Relaxed structures: GaN/In0.125Al0.75Ga0.125N on GaN(10−10)

Each layer is strained to the substrate's lattice, and an alloy is one quasirandom cell.

Bulk In0.125Al0.75Ga0.125N, strained in its (10-10) plane (12 Al, 2 Ga, 2 In and 16 N atoms), relaxed in r2SCAN+rVV10:
32
Lattice="10.362 0 0 0 6.364 0 0 -3.182 5.4476" pbc="T T T"
N 0.592 1.693 0.834
N 0.53 4.668 0.832
Al 3.933 1.593 0.889
N 5.871 1.598 0.893
Ga 9.016 1.613 0.907
Al 3.935 4.773 0.888
N 5.866 4.767 0.89
Al 9.009 4.752 0.902
N 3.417 0 1.676
In 1.294 -0.011 1.8
Al 6.509 -0.003 1.788
N 8.431 -0.036 1.819
Ga 1.292 3.188 1.809
N 3.319 3.185 1.807
Al 6.451 3.185 1.818
N 8.364 3.219 1.845
N 6.076 0.003 3.637
N 5.814 3.18 3.644
Al 9.048 3.181 3.629
In 3.948 0.005 3.686
Al 9.012 -0.002 3.65
N 0.612 3.182 3.668
Al 3.861 3.181 3.657
N 0.577 -0.002 3.775
Al 1.239 -1.596 4.545
Al 6.518 -1.612 4.532
N 8.412 -1.612 4.492
Al 6.527 1.612 4.535
N 8.429 1.61 4.53
N 3.158 -1.713 4.612
Al 1.224 1.594 4.553
N 3.147 1.716 4.617

A superlattice of the two layers (24 Al, 36 Ga, 4 In and 64 N atoms), relaxed in r2SCAN:
128
Lattice="10.362 0 0 0 6.364 0 0 0 21.9177" pbc="T T T"
N 5.842 1.588 0.837
N 5.843 4.776 0.836
N 0.653 1.574 0.922
Ga 3.872 1.561 0.928
Ga 9.06 1.584 0.905
N 0.652 4.79 0.92
Ga 3.872 4.804 0.927
Ga 9.06 4.781 0.898
Ga 6.463 0 1.805
Ga 1.286 3.183 1.82
N 3.25 3.183 1.818
Ga 6.463 3.182 1.792
N 8.421 3.183 1.815
N 8.415 6.363 1.83
Ga 1.29 0 1.856
N 3.246 0 1.885
N 5.836 3.182 3.643
N 0.647 0 3.68
Ga 3.888 0 3.7
N 5.838 0 3.654
Ga 9.058 0 3.667
N 0.655 3.182 3.662
Ga 3.882 3.182 3.665
Ga 9.061 3.182 3.658
Ga 1.29 1.591 4.585
N 3.245 1.596 4.599
Ga 6.474 1.593 4.58
N 8.424 1.593 4.588
Ga 1.291 4.773 4.584
N 3.246 4.768 4.598
Ga 6.474 4.771 4.579
N 8.424 4.771 4.586
N 0.652 1.585 6.417
Ga 3.886 1.589 6.434
N 5.839 1.589 6.425
Ga 9.061 1.589 6.43
N 0.652 4.778 6.415
Ga 3.886 4.774 6.433
N 5.838 4.774 6.423
Ga 9.062 4.774 6.426
Ga 1.294 3.182 7.312
N 3.247 3.182 7.342
Ga 6.476 3.183 7.349
N 8.425 3.184 7.347
Ga 1.292 6.363 7.343
N 3.248 6.363 7.362
Ga 6.475 6.363 7.357
N 8.429 6.361 7.359
N 0.656 3.181 9.126
Ga 3.885 3.184 9.173
N 5.838 3.185 9.19
Ga 9.064 3.187 9.186
N 0.667 6.362 9.186
Ga 3.877 6.361 9.21
N 5.834 6.36 9.202
Ga 9.067 6.358 9.205
Ga 1.304 1.618 10.065
N 3.273 1.611 10.134
Ga 6.469 1.595 10.12
N 8.413 1.595 10.096
Ga 1.292 4.742 10.078
N 3.263 4.752 10.139
Ga 6.479 4.769 10.126
N 8.43 4.768 10.147
N 0.591 1.712 11.848
Al 3.944 1.621 11.901
Ga 9.016 1.623 11.942
N 0.53 4.647 11.851
Al 3.945 4.743 11.902
Al 9.012 4.743 11.945
N 5.861 1.599 11.996
N 5.854 4.765 11.995
N 3.395 6.363 12.631
Ga 1.301 3.187 12.847
N 3.315 3.184 12.845
In 1.276 6.354 12.804
Al 6.519 6.361 12.841
Al 6.457 3.185 12.884
N 8.367 3.218 12.89
N 8.441 6.329 12.851
In 3.932 0.005 14.663
N 6.066 0.003 14.679
N 0.611 3.182 14.702
Al 3.863 3.181 14.688
N 5.815 3.18 14.694
Al 9.049 3.181 14.667
Al 9.017 6.363 14.684
N 0.584 6.362 14.8
N 8.41 4.754 15.523
Al 1.229 1.595 15.586
Al 6.522 1.61 15.57
N 8.428 1.609 15.561
N 3.15 1.71 15.632
N 3.161 4.658 15.628
Al 1.243 4.766 15.578
Al 6.513 4.755 15.568
N 0.535 1.495 17.317
N 0.597 4.867 17.319
Al 3.93 1.593 17.354
N 5.862 1.587 17.365
Al 9.012 1.572 17.374
Al 3.929 4.774 17.356
N 5.868 4.778 17.369
Ga 9.017 4.794 17.383
N 3.41 3.182 18.151
Ga 1.293 0.007 18.287
N 3.317 0.004 18.265
Al 6.448 0.005 18.279
N 8.361 0.041 18.307
N 8.433 3.143 18.294
In 1.288 3.172 18.322
Al 6.505 3.179 18.257
N 0.596 0.002 20.141
Al 3.866 0.002 20.103
N 5.813 0.001 20.096
Al 9.043 0.006 20.083
N 6.073 3.182 20.101
Al 9.008 3.177 20.128
In 3.946 3.183 20.174
N 0.568 3.182 20.322
N 3.129 1.449 21.047
Al 6.519 1.565 20.982
N 8.418 1.566 20.969
Al 6.519 4.8 20.979
N 8.419 4.799 20.956
N 3.129 4.917 21.046
Al 1.229 1.558 21.057
Al 1.229 4.807 21.054
